Relaxed structures from a DFT study of Ga on Si's site next to interstitial H in SiO2 (P3221)

They can include metastable forms and reference structures, such as a clean host or a free molecule. Learned potentials proposed many of the starting structures, and made any amorphous part.

A periodic cell (GaHO96Si47, charge -2), relaxed in HSE06:
145
Lattice="-12.2981 4.2602 0 -2.4596 -12.7805 0 7.3788 4.2602 10.8321" pbc="T T T"
Si -6.103 -10.5 0.016
Ga -13.342 -6.238 0
Si -1.163 -2.002 0.016
Si -8.668 -6.317 0.132
O -11.557 -6.143 0.255
O -7.11 -6.106 0.597
O -2.204 -5.991 0.649
O -9.554 -1.802 0.649
O -7.109 2.54 0.627
O -4.683 -10.224 0.688
O -4.617 -1.734 0.653
O -12.021 2.49 0.676
O -2.281 -11.283 1.085
O -12.026 -2.499 1.146
O -7.068 -2.434 1.146
O -9.548 1.756 1.119
O -4.673 1.765 1.149
O -4.645 -6.763 1.155
O -2.183 -2.5 1.169
O -9.518 -6.699 1.407
Si -3.622 -10.847 1.757
Si -6.119 -6.543 1.774
Si -1.183 -6.518 1.783
Si -11.214 -6.436 1.842
Si -3.637 -2.272 1.819
Si -8.524 -2.244 1.805
Si -10.981 2.002 1.805
Si -6.118 2.041 1.792
H -12.668 -6.072 2.209
O -4.166 -3.66 2.437
O -11.476 0.598 2.429
O -1.85 0.622 2.425
O -6.643 0.662 2.437
O -11.389 -7.991 2.489
O -6.586 -7.914 2.477
O -1.688 -7.875 2.455
O -8.944 -3.62 2.492
O -3.494 -9.739 2.944
O -6.055 -5.401 2.919
O -1.075 -5.388 2.94
O -8.483 -1.102 2.944
O -3.593 -1.199 3.021
O 1.407 -1.178 2.986
O -6.021 3.128 2.975
O -10.772 -5.398 3.09
Si -2.583 -8.589 3.579
Si -7.541 -8.521 3.623
Si -5.099 -4.302 3.591
Si -0.125 -4.264 3.585
Si -7.532 0.009 3.608
Si -2.674 -0.019 3.627
Si -9.936 4.246 3.593
Si -9.869 -4.255 3.657
O -3.541 -7.468 4.242
O -1.043 -3.099 4.209
O -8.45 -7.391 4.307
O -6.011 -3.167 4.272
O -10.775 -3.074 4.298
O -8.463 1.108 4.316
O -3.617 1.077 4.334
O 1.381 1.061 4.299
O -4.165 -4.972 4.723
O -6.555 -0.646 4.709
O -1.677 -0.619 4.748
O -1.647 -9.178 4.755
O 0.786 -4.873 4.767
O -8.909 -4.82 4.837
O -9.081 3.605 4.819
O -4.143 3.604 4.768
Si -3.615 -6.337 5.379
Si -8.488 -6.247 5.436
Si 1.345 -6.227 5.441
Si -6.079 -2.019 5.405
Si -1.144 -1.997 5.383
Si 1.313 2.218 5.403
Si -8.564 2.24 5.461
Si -3.646 2.237 5.451
O -2.162 -6.042 6.012
O -4.624 -1.801 6.047
O -7.017 -6.079 6.059
O 0.291 -1.74 6.061
O -7.112 2.506 6.103
O -2.187 2.459 6.094
O 2.755 2.471 6.078
O -9.556 -1.652 6.166
O -7.117 -2.453 6.549
O -2.155 -2.535 6.509
O -4.586 -6.865 6.552
O 0.297 -6.742 6.558
O 2.719 -2.532 6.61
O -4.652 1.786 6.624
O 0.29 1.767 6.574
O -7.052 6.075 6.599
Si -6.026 -6.59 7.218
Si -1.16 -6.498 7.191
Si -3.599 -2.305 7.193
Si 1.274 -2.219 7.249
Si -1.154 1.992 7.246
Si 3.783 2.029 7.23
Si -8.522 -2.198 7.288
Si -6.112 2.001 7.261
O -1.667 -7.877 7.848
O -4.06 -3.716 7.8
O 3.24 -7.857 7.885
O 0.686 -3.536 7.949
O -6.636 0.622 7.873
O -1.639 0.627 7.934
O 3.31 0.653 7.92
O -4.133 4.824 7.861
O -1.113 -5.373 8.34
O -3.497 -1.146 8.298
O -5.927 -5.486 8.359
O 1.384 -1.053 8.353
O -6.039 3.123 8.42
O -1.069 3.145 8.377
O 3.824 3.172 8.366
O 3.852 -5.375 8.466
Si 2.314 -8.492 9.036
Si -5.091 -4.228 8.96
Si 2.318 0.054 9.041
Si -5.065 4.241 9.04
Si -0.145 4.3 9.011
Si -0.245 -4.227 9.076
Si -2.597 -0.056 9.058
Si -7.539 0.065 9.111
O -6.091 -3.091 9.369
O 3.76 -2.997 9.588
O 1.383 1.219 9.643
O -1.076 5.443 9.645
O 1.373 -7.371 9.698
O -3.545 1.101 9.668
O -5.981 5.39 9.697
O -1.239 -3.192 9.783
O -4.192 -4.85 10.166
O 0.726 -4.885 10.182
O -1.664 -0.666 10.207
O -4.12 3.605 10.178
O 5.681 3.614 10.18
O 0.797 3.699 10.179
O 3.186 -0.559 10.251
O -6.664 -0.363 10.344
Si 3.721 -1.972 10.827
Si -3.624 2.214 10.824
Si 1.312 2.317 10.82
Si -1.184 6.575 10.801

A periodic cell (GaHO96Si47, charge -1, net moment 1 μB), relaxed in HSE06:
145
Lattice="-12.2981 4.2602 0 -2.4596 -12.7805 0 7.3788 4.2602 10.8321" pbc="T T T"
Si -6.065 -10.551 0.009
Si -8.452 -6.304 0.025
Si -10.992 -2.02 0.032
Si -6.06 -1.995 0.024
O -11.641 -6.078 0.487
O -2.119 -6.089 0.603
O -6.954 -6.041 0.568
Ga -13.322 -5.339 0.615
O -9.528 -1.738 0.644
O -11.991 2.44 0.59
O -7.076 2.539 0.619
O -4.644 -10.304 0.691
O -4.611 -1.757 0.678
O -2.155 -11.094 1.068
O -4.643 1.738 1.142
O -4.546 -6.772 1.199
O -7.072 -2.458 1.188
O -2.154 -2.5 1.151
O -9.518 1.798 1.169
O -9.305 -6.825 1.29
O -11.965 -2.437 1.251
Si -3.545 -10.805 1.778
Si -10.837 -6.546 1.762
Si -6.018 -6.514 1.792
Si -1.147 -6.433 1.837
Si -3.592 -2.252 1.827
Si -8.534 -2.22 1.818
Si -6.085 2.03 1.784
Si -10.98 2.057 1.784
O -11.431 -7.889 2.447
O -6.633 0.665 2.436
O -6.566 -7.873 2.455
O -9.029 -3.602 2.469
O -4.099 -3.625 2.496
O -1.645 0.642 2.512
O -11.437 0.705 2.517
O -1.629 -7.685 2.708
O -3.456 -9.629 2.902
O -5.995 -5.367 2.929
O -1.132 -5.186 2.853
O 1.331 -1.016 2.867
O -5.984 3.147 2.941
O -10.831 -5.438 2.962
O -8.492 -1.089 2.966
O -3.51 -1.129 2.976
Si -10.01 4.348 3.539
Si -7.515 -8.496 3.597
Si -9.957 -4.266 3.609
Si -5.07 -4.249 3.624
Si -0.144 -4.177 3.607
Si -7.547 0.044 3.609
Si -2.604 0.026 3.639
Si -2.635 -8.488 3.663
O -10.926 -3.148 4.246
O 1.36 1.238 4.183
O -8.456 -7.369 4.253
O -3.671 -7.418 4.273
O -6 -3.102 4.259
O -1.056 -3.039 4.278
O -8.462 1.19 4.269
O -3.574 1.155 4.25
O 0.723 -4.914 4.746
O -6.595 -0.603 4.734
O -9.178 3.683 4.746
O -9.015 -4.86 4.781
O -4.19 -4.908 4.804
O -4.127 3.655 4.759
O -1.764 -9.115 4.871
O -1.732 -0.588 4.853
Si -8.544 -6.26 5.418
Si -3.679 -6.3 5.429
Si 1.271 -6.281 5.393
Si -6.105 -1.977 5.415
Si -8.584 2.343 5.39
Si -3.666 2.262 5.418
Si 1.247 2.26 5.423
Si -1.21 -1.977 5.477
O -2.211 -6.063 6.049
O -7.134 2.72 5.986
O -7.098 -6.057 6.092
O -9.589 -1.755 6.051
O -4.67 -1.727 6.094
O -2.234 2.46 6.123
O 2.692 2.48 6.094
O 0.222 -1.722 6.161
O 0.259 -6.787 6.54
O -7.141 -2.479 6.535
O 2.72 -2.438 6.549
O 0.237 1.694 6.55
O -4.734 1.778 6.521
O -7.126 6.028 6.547
O -4.65 -6.847 6.586
O -2.245 -2.56 6.566
Si -6.2 2.053 7.126
Si -6.104 -6.624 7.23
Si -1.182 -6.53 7.201
Si -8.579 -2.25 7.217
Si -1.19 1.967 7.25
Si 3.73 1.99 7.223
Si -3.685 -2.281 7.25
Si 1.289 -2.24 7.252
O -6.917 0.696 7.558
O 3.2 -7.912 7.824
O -4.206 4.764 7.813
O -1.679 -7.898 7.881
O -4.272 -3.647 7.86
O 0.806 -3.644 7.87
O -1.684 0.61 7.947
O 3.242 0.608 7.889
O -1.085 -5.391 8.337
O -5.975 -5.584 8.43
O 3.756 -5.407 8.38
O -3.516 -1.173 8.396
O 1.384 -1.148 8.433
O -6.075 3.044 8.398
O -1.068 3.112 8.382
O 3.814 3.106 8.382
Si -7.55 0.028 8.901
Si 2.311 -8.54 9.008
Si -5.172 -4.314 9.033
Si -0.134 -4.283 9.016
Si -5.115 4.18 9.012
Si -0.146 4.254 9.038
Si -2.607 -0.06 9.097
Si 2.33 -0.015 9.067
O -6.262 -3.285 9.547
O 3.787 -3.138 9.64
O 1.387 -7.419 9.69
O -1.06 -3.15 9.681
O 1.4 1.127 9.717
O -6.03 5.336 9.66
O -1.077 5.388 9.694
O -6.358 -0.445 9.793
O -3.535 1.073 9.764
O 5.72 3.591 10.139
O -4.16 -4.876 10.168
O 0.789 -4.927 10.166
O -1.634 -0.673 10.229
O 3.276 -0.636 10.214
O -4.158 3.581 10.161
O 0.803 3.631 10.184
H -6.653 -3.277 10.444
Si 3.79 -2.046 10.813
Si 6.222 2.216 10.8
Si -1.157 6.547 10.818

A periodic cell (GaHO96Si47, charge +1, net moment 1 μB), relaxed in HSE06:
145
Lattice="-12.2981 4.2602 0 -2.4596 -12.7805 0 7.3788 4.2602 10.8321" pbc="T T T"
Si -1.18 -1.952 0.029
O -4.645 -10.288 0.628
O -2.189 -6.032 0.614
O -4.631 -1.762 0.64
O -7.073 -6.04 0.657
O -11.849 -5.897 0.742
O -9.539 -1.768 0.654
O -7.117 2.477 0.662
O -12.067 2.702 0.746
H 0.189 0.464 1.023
O -9.505 -6.838 1.12
O -12.007 -2.494 1.136
O -9.612 1.771 1.091
O -4.637 1.785 1.148
O -2.286 -11.349 1.175
O -4.621 -6.759 1.172
O -7.078 -2.497 1.153
O -2.186 -2.476 1.172
Si -3.759 -10.825 1.841
Si -6.071 -6.534 1.826
Si -1.169 -6.515 1.764
Si -3.655 -2.282 1.812
Si -8.523 -2.248 1.807
Si -11.022 2.029 1.806
Si -6.092 1.996 1.806
Si -10.846 -6.584 1.923
O -1.618 -7.919 2.426
O -4.164 -3.673 2.437
O 0.717 -3.612 2.393
O -11.501 -7.924 2.46
O -6.583 -7.921 2.463
O -9.033 -3.637 2.455
O -6.576 0.61 2.455
O -1.851 0.612 2.479
O -3.448 -9.693 2.904
O -1.108 -5.398 2.93
O -10.851 -5.423 3.012
O -6.031 -5.415 2.984
O -3.619 -1.202 3.016
O -8.452 -1.136 2.973
O 1.407 -1.147 2.994
O -6.022 3.124 2.957
Si -7.53 -8.539 3.615
Si -2.556 -8.525 3.582
Si -5.08 -4.281 3.62
Si -0.171 -4.264 3.58
Si -9.925 -4.23 3.648
Si -7.504 -0.006 3.622
Si -2.718 -0.053 3.678
Si -9.966 4.243 3.655
O -8.471 -7.386 4.238
O -3.521 -7.4 4.189
O 1.4 1.146 4.244
O -10.894 -3.127 4.274
O -5.994 -3.14 4.29
O -1.081 -3.129 4.263
O -8.427 1.148 4.266
O -3.638 1.076 4.349
O 0.8 -4.887 4.707
O -1.654 -9.152 4.757
O -9.007 -4.885 4.787
O -4.136 -4.919 4.76
O -6.565 -0.629 4.772
O -1.682 -0.634 4.761
O -9.016 3.648 4.795
O -4.152 3.605 4.776
Si -8.512 -6.283 5.421
Si -3.605 -6.305 5.376
Si 1.316 -6.238 5.41
Si -6.059 -2.005 5.436
Si -1.128 -2 5.414
Si -8.5 2.258 5.432
Si 1.312 2.253 5.422
Si -3.648 2.242 5.469
O -7.051 -6.066 6.046
O -2.157 -6.056 6.029
O 0.334 -1.738 6.035
O -4.601 -1.771 6.083
O -9.536 -1.722 6.066
O -7.052 2.529 6.071
O -2.165 2.468 6.052
O 2.767 2.485 6.063
O -4.604 -6.869 6.508
O 0.306 -6.737 6.56
O -7.081 -2.462 6.595
O -2.114 -2.473 6.593
O 2.781 -2.489 6.58
O 0.295 1.746 6.559
O -7.068 6.014 6.573
O -4.617 1.805 6.677
Si -6.037 -6.598 7.181
Si -1.154 -6.522 7.201
Si -3.579 -2.281 7.221
Si -8.534 -2.213 7.235
Si 1.323 -2.237 7.212
Si -1.156 1.987 7.217
Si 3.777 1.996 7.223
Si -6.093 2.044 7.274
O -4.04 -3.707 7.806
O 0.791 -3.626 7.83
O -4.141 4.828 7.837
O -1.658 -7.901 7.859
O 3.243 -7.857 7.876
O -1.673 0.605 7.868
O 3.261 0.625 7.886
O -6.644 0.667 7.893
O -5.904 -5.497 8.344
O -1.088 -5.389 8.348
O 3.816 -5.362 8.407
O -3.531 -1.188 8.42
O 1.382 -1.124 8.38
O -1.07 3.113 8.367
O 3.854 3.127 8.369
O -6.056 3.165 8.435
Si -5.002 -4.314 8.946
Si 2.299 -8.496 9.012
Si -0.143 -4.254 8.98
Si 4.661 -4.142 9.042
Si -2.6 -0.016 9.029
Si 2.295 0.031 9.035
Si -5.054 4.27 9.041
Si -0.144 4.262 9.011
O -5.99 -3.186 9.493
O -1.07 -3.106 9.628
O 3.686 -2.972 9.572
O 1.344 1.184 9.632
O -1.09 5.406 9.638
O 1.342 -7.372 9.652
O -3.537 1.116 9.679
O -5.909 5.454 9.723
O -4.105 -4.865 10.174
O 0.778 -4.867 10.156
O -1.676 -0.629 10.208
O -4.104 3.634 10.174
O 0.772 3.664 10.196
O 5.679 3.681 10.2
O 3.186 -0.536 10.257
O -6.803 -0.355 10.334
Ga -6.137 -1.922 10.685
Si 1.266 -6.252 10.802
Si -1.115 -2.01 10.796
Si 3.714 -1.948 10.824
Si -3.604 2.253 10.823
Si 1.292 2.276 10.82
Si -1.171 6.512 10.805

A periodic cell (GaHO96Si47), relaxed in HSE06:
145
Lattice="-12.2981 4.2602 0 -2.4596 -12.7805 0 7.3788 4.2602 10.8321" pbc="T T T"
Si -8.511 -6.282 0.017
Si -1.174 -1.965 0.021
O -4.653 -10.284 0.641
O -7.029 -6.046 0.604
O -2.179 -6.03 0.599
O -9.533 -1.781 0.647
O -4.637 -1.76 0.645
O -7.121 2.5 0.65
O -11.811 -5.895 0.701
O -12.062 2.673 0.736
H 0.199 0.494 0.951
O -12.002 -2.47 1.149
O -9.603 1.771 1.091
O -4.651 1.788 1.146
O -2.268 -11.334 1.154
O -9.428 -6.79 1.239
O -4.6 -6.765 1.181
O -7.079 -2.501 1.16
O -2.188 -2.481 1.161
Si -3.72 -10.828 1.818
Si -10.904 -6.513 1.842
Si -6.066 -6.532 1.802
Si -1.17 -6.506 1.763
Si -8.531 -2.265 1.813
Si -3.652 -2.278 1.809
Si -11.01 2.037 1.809
Si -6.105 2.017 1.801
O -11.493 -7.904 2.429
O -1.63 -7.889 2.441
O -4.155 -3.666 2.443
O 0.736 -3.607 2.404
O -6.599 0.63 2.446
O -6.585 -7.911 2.454
O -9.036 -3.643 2.468
O -1.832 0.616 2.472
O -3.435 -9.698 2.899
O -1.121 -5.372 2.915
O -6.031 -5.408 2.959
O -3.61 -1.191 3.004
O -8.46 -1.134 2.962
O 1.417 -1.136 2.988
O -6.023 3.134 2.959
O -10.817 -5.48 3.084
Si -7.533 -8.521 3.61
Si -2.556 -8.529 3.583
Si -5.082 -4.285 3.613
Si -0.169 -4.258 3.576
Si -7.517 -0.001 3.611
Si -9.938 4.273 3.613
Si -9.93 -4.273 3.655
Si -2.708 -0.04 3.663
O -3.534 -7.42 4.207
O 1.404 1.142 4.247
O -8.454 -7.375 4.262
O -10.896 -3.145 4.273
O -5.995 -3.143 4.285
O -1.077 -3.118 4.257
O -8.442 1.142 4.268
O -3.635 1.085 4.332
O 0.784 -4.901 4.705
O -6.567 -0.63 4.749
O -1.654 -9.151 4.762
O -4.145 -4.934 4.753
O -8.968 -4.844 4.817
O -1.698 -0.631 4.766
O -4.146 3.61 4.762
O -9.014 3.654 4.774
Si -8.504 -6.259 5.426
Si -3.612 -6.314 5.381
Si 1.31 -6.256 5.398
Si -6.069 -2.003 5.425
Si -1.148 -1.999 5.415
Si 1.311 2.248 5.417
Si -8.521 2.266 5.422
Si -3.656 2.245 5.458
O -2.161 -6.059 6.029
O -7.042 -6.061 6.057
O -4.614 -1.764 6.074
O -9.545 -1.727 6.053
O 0.303 -1.729 6.052
O -7.077 2.522 6.08
O -2.18 2.463 6.063
O 2.754 2.485 6.084
O -4.601 -6.868 6.525
O 0.302 -6.739 6.56
O -7.094 -2.455 6.581
O -2.142 -2.497 6.576
O 2.751 -2.483 6.563
O 0.283 1.745 6.551
O -7.067 6.033 6.577
O -4.639 1.8 6.651
Si -6.038 -6.599 7.195
Si -1.155 -6.518 7.202
Si -3.602 -2.285 7.219
Si -8.546 -2.209 7.228
Si 1.305 -2.227 7.218
Si -1.162 1.984 7.222
Si 3.779 2.002 7.228
Si -6.108 2.027 7.269
O -4.087 -3.7 7.804
O -4.143 4.816 7.832
O -1.656 -7.896 7.867
O 3.233 -7.854 7.871
O 0.764 -3.602 7.854
O -1.671 0.609 7.887
O 3.278 0.628 7.9
O -6.647 0.651 7.891
O -1.093 -5.384 8.347
O -5.921 -5.511 8.364
O 3.78 -5.345 8.379
O -3.531 -1.18 8.398
O 1.383 -1.106 8.374
O -6.054 3.15 8.431
O -1.071 3.121 8.363
O 3.85 3.13 8.377
Si 2.304 -8.495 9.016
Si -5.059 -4.287 8.959
Si -0.165 -4.245 9.003
Si 4.661 -4.168 9.049
Si -2.599 -0.033 9.045
Si 2.302 0.034 9.041
Si -5.053 4.254 9.036
Si -0.149 4.269 9.015
O -6.066 -3.179 9.482
O 3.692 -2.977 9.564
O 1.352 1.19 9.635
O -1.089 5.417 9.639
O 1.346 -7.38 9.668
O -1.106 -3.13 9.675
O -3.54 1.108 9.681
O -5.914 5.435 9.718
O -4.134 -4.854 10.165
O 0.776 -4.874 10.155
O -1.663 -0.644 10.207
O -4.097 3.623 10.165
O 0.762 3.663 10.201
O 5.688 3.668 10.192
O 3.185 -0.544 10.262
O -6.825 -0.399 10.326
Ga -5.964 -1.892 10.704
Si 1.267 -6.251 10.811
Si 3.721 -1.961 10.819
Si -3.603 2.241 10.824
Si 1.286 2.276 10.826
Si -1.18 6.537 10.797

A periodic cell (GaHO96Si47), relaxed in HSE06:
145
Lattice="-12.2981 4.2602 0 -2.4596 -12.7805 0 7.3788 4.2602 10.8321" pbc="T T T"
Si -6.039 -10.526 0.023
Si -8.465 -6.269 0.035
Si -10.999 -2.005 0.007
Si -6.095 -1.988 0.001
Si -8.532 2.25 0.018
Ga -13.414 -6.072 0.136
O -11.692 -6.032 0.519
O -6.986 -5.995 0.613
O -2.158 -6.018 0.582
O -11.977 2.507 0.623
O -7.077 2.511 0.643
O -4.598 -10.295 0.69
O -4.642 -1.765 0.651
O -9.561 -1.726 0.672
O -2.174 -2.406 1.137
O -4.571 -6.753 1.178
O -12.011 -2.511 1.156
O -7.101 -2.481 1.158
O -9.537 1.763 1.178
O -4.617 1.762 1.154
O -9.357 -6.786 1.276
O -2.168 -11.087 1.355
Si -10.872 -6.531 1.789
Si -6.029 -6.502 1.808
Si -1.182 -6.524 1.763
Si -8.547 -2.232 1.818
Si -3.63 -2.24 1.81
Si -10.994 2.024 1.813
Si -6.065 2.016 1.8
Si -3.628 -10.784 1.896
O -11.484 -7.89 2.415
O -1.705 -7.907 2.407
O -6.598 0.642 2.441
O -6.571 -7.873 2.453
O -9.053 -3.613 2.465
O -4.098 -3.636 2.463
O 0.752 -3.603 2.453
O -1.756 0.636 2.528
O -1.114 -5.392 2.917
O 1.368 -1.095 2.944
O -3.608 -9.63 3.033
O -10.874 -5.429 2.98
O -5.974 -5.383 2.97
O -8.465 -1.112 2.974
O -3.597 -1.143 2.989
O -5.981 3.137 2.951
Si -7.51 -8.505 3.601
Si -2.619 -8.5 3.603
Si -9.972 -4.265 3.618
Si -0.185 -4.263 3.589
Si -5.051 -4.239 3.621
Si -7.528 0.031 3.608
Si -9.985 4.312 3.57
Si -2.676 -0.012 3.668
O -3.512 -7.318 4.23
O 1.4 1.197 4.235
O -8.457 -7.379 4.252
O -10.927 -3.143 4.268
O -5.989 -3.091 4.251
O -1.122 -3.139 4.26
O -3.62 1.11 4.324
O -8.456 1.177 4.25
O 0.75 -4.901 4.735
O -9.078 3.681 4.743
O -1.667 -9.098 4.763
O -9.022 -4.867 4.777
O -4.152 -4.854 4.814
O -1.747 -0.657 4.819
O -6.586 -0.591 4.758
O -4.119 3.648 4.762
Si -8.537 -6.264 5.408
Si 1.286 -6.261 5.4
Si -3.613 -6.245 5.42
Si -6.08 -1.97 5.407
Si -1.199 -2.037 5.437
Si -8.549 2.314 5.392
Si -3.647 2.268 5.444
Si 1.307 2.298 5.406
O -9.562 -1.721 6.04
O -7.098 2.613 6.02
O -7.082 -6.047 6.065
O -2.179 -5.989 6.1
O 0.253 -1.783 6.079
O -4.633 -1.736 6.074
O -2.19 2.475 6.092
O 2.745 2.542 6.092
O -4.623 -6.814 6.547
O 2.742 -2.453 6.546
O 0.287 1.784 6.546
O 0.29 -6.748 6.572
O -2.201 -2.564 6.592
O -7.098 -2.454 6.561
O -4.666 1.823 6.608
O -7.094 6.027 6.56
Si -6.079 -6.604 7.189
Si -1.153 -6.499 7.235
Si -8.555 -2.204 7.2
Si -3.636 -2.231 7.236
Si 1.298 -2.241 7.22
Si -1.152 2 7.229
Si 3.761 2.014 7.226
Si -6.143 2.056 7.194
O -6.743 0.673 7.733
O -9.056 -3.602 7.833
O -4.166 4.815 7.839
O -1.671 -7.878 7.881
O -4.23 -3.565 7.928
O 0.814 -3.627 7.88
O -1.621 0.62 7.908
O 3.236 0.641 7.876
O -5.976 -5.509 8.376
O -1.058 -5.387 8.397
O 3.8 -5.38 8.388
O -3.517 -1.109 8.375
O 1.366 -1.111 8.37
O -6.078 3.122 8.406
O -1.075 3.135 8.375
O 3.881 3.114 8.405
Si 2.348 -8.504 9.008
Si -5.08 -4.354 9.015
Si -0.108 -4.258 9.043
Si 2.291 0.026 9.031
Si -7.595 0.088 8.979
Si -5.099 4.235 9.027
Si -0.149 4.272 9.03
Si -2.567 -0.006 9.059
O 3.729 -3.028 9.582
O 1.42 -7.402 9.708
O -6.224 -3.33 9.68
O -1.043 -3.132 9.708
O -3.499 1.141 9.687
O 1.348 1.172 9.655
O -6.002 5.403 9.672
O -1.093 5.406 9.678
H -7.053 -3.793 9.894
O -6.605 -0.377 10.124
O 5.853 3.683 10.108
O -4.146 -4.891 10.195
O 0.835 -4.896 10.184
O -1.649 -0.648 10.217
O 3.205 -0.569 10.22
O -4.16 3.622 10.181
O 0.779 3.661 10.198
Si 3.745 -1.973 10.802
Si 6.243 2.274 10.816

A periodic cell (GaHO96Si47, charge -2), relaxed in HSE06:
145
Lattice="-12.2981 4.2602 0 -2.4596 -12.7805 0 7.3788 4.2602 10.8321" pbc="T T T"
Si -6.018 -10.538 0.029
Si -8.48 -6.315 0.023
Si -10.929 -2.001 0.048
Si -6.036 -2.031 0.002
Si -8.55 2.266 0.017
O -11.71 -5.808 0.534
O -9.399 -1.758 0.529
O -2.124 -6.103 0.614
O -7.013 -6.026 0.629
Ga -13.298 -4.785 0.625
O -4.568 -1.793 0.607
O -11.974 2.414 0.566
O -7.081 2.522 0.634
O -4.601 -10.301 0.713
O -4.575 -6.805 1.146
O -2.124 -2.552 1.106
O -4.621 1.768 1.149
O -2.026 -10.674 1.184
O -9.419 -6.872 1.204
O -7.004 -2.493 1.206
O -9.526 1.79 1.21
O -11.78 -2.303 1.355
Si -1.099 -6.806 1.745
Si -10.923 -6.477 1.713
Si -3.466 -10.655 1.828
Si -6.01 -6.515 1.793
Si -8.492 -2.234 1.774
Si -3.548 -2.242 1.775
Si -11.011 2.024 1.799
Si -6.067 2.033 1.787
O -11.579 -7.83 2.332
O -9.03 -3.596 2.434
O -6.586 0.655 2.434
O -6.567 -7.865 2.466
O -4.083 -3.558 2.522
O 0.803 -3.572 2.519
O -1.465 0.716 2.53
O -1.134 -5.356 2.719
O -3.428 -1.031 2.823
O -5.93 -5.368 2.927
O -8.474 -1.086 2.91
O 1.285 -1.029 2.868
O -5.979 3.15 2.947
O -3.569 -9.514 2.984
O -10.775 -5.491 3.005
O -1.561 -7.664 3.097
Si -0.245 -4.328 3.503
Si -10.057 4.367 3.488
Si -7.501 -8.502 3.61
Si -9.926 -4.277 3.593
Si -5.043 -4.224 3.628
Si -7.538 0.038 3.579
Si -2.491 0.046 3.569
Si -2.702 -8.465 3.836
O -10.923 -3.209 4.249
O -1.164 -3.196 4.237
O -8.444 1.199 4.223
O -3.473 1.156 4.206
O 1.322 1.221 4.209
O -8.435 -7.38 4.28
O -6.016 -3.106 4.254
O -3.773 -7.406 4.419
O -9.13 3.71 4.639
O 0.665 -4.975 4.69
O -8.94 -4.84 4.747
O -6.617 -0.615 4.724
O -4.167 -4.847 4.831
O -1.713 -0.69 4.776
O -4.105 3.633 4.753
O -1.964 -9.211 5.07
Si -8.571 2.373 5.323
Si 1.236 -6.312 5.353
Si -8.524 -6.241 5.415
Si -1.262 -2.105 5.412
Si -6.133 -1.987 5.413
Si -3.631 2.233 5.39
Si -3.678 -6.227 5.499
Si 1.186 2.19 5.488
O -7.127 2.743 5.945
O -9.616 -1.768 5.997
O -7.084 -6.042 6.102
O -2.192 -6.022 6.083
O 0.171 -1.855 6.106
O -4.709 -1.734 6.108
O -2.223 2.432 6.142
O 2.645 2.456 6.114
O -4.743 1.721 6.439
O 0.258 -6.822 6.536
O -2.31 -2.604 6.542
O -7.176 -2.492 6.524
O 2.712 -2.392 6.467
O -7.139 6.084 6.529
O 0.232 1.539 6.622
O -4.618 -6.684 6.72
Si -6.193 2.04 7.07
Si -1.164 -6.524 7.217
Si 1.284 -2.259 7.192
Si -8.626 -2.249 7.179
Si 3.719 2.002 7.222
Si -6.112 -6.562 7.28
Si -3.73 -2.302 7.265
Si -1.194 1.925 7.277
O -6.953 0.707 7.495
O 3.171 -7.91 7.806
O -4.166 4.782 7.796
O -1.682 -7.871 7.92
O 0.882 -3.661 7.872
O -4.359 -3.629 7.92
O 3.273 0.606 7.887
O -1.745 0.603 7.98
O 3.69 -5.381 8.31
O 1.37 -1.134 8.345
O -6.008 3.021 8.341
O -1.023 -5.389 8.353
O -3.531 -1.198 8.408
O -1.045 3.103 8.368
O 3.786 3.123 8.377
O -6.09 -5.528 8.492
Si -7.56 0.006 8.842
Si 2.311 -8.545 9.007
Si -0.069 -4.278 9.019
Si 2.331 -0.041 9.032
Si -5.065 4.156 8.984
Si -5.239 -4.296 9.122
Si -2.656 -0.074 9.13
Si -0.146 4.243 9.056
O 3.808 -3.162 9.618
O -6.001 5.301 9.621
O 1.418 -7.417 9.72
O -6.344 -3.364 9.741
O -1.001 -3.138 9.66
O -6.374 -0.575 9.662
O 1.394 1.097 9.689
O -1.089 5.351 9.74
O -3.58 1.056 9.799
O 5.719 3.547 10.108
O -4.083 3.578 10.114
O -4.162 -4.904 10.174
O 0.841 -4.914 10.182
O -1.648 -0.68 10.232
O 3.255 -0.681 10.178
O 0.811 3.601 10.185
H -6.453 -2.949 10.623
Si 3.82 -2.072 10.802
Si 6.25 2.18 10.761
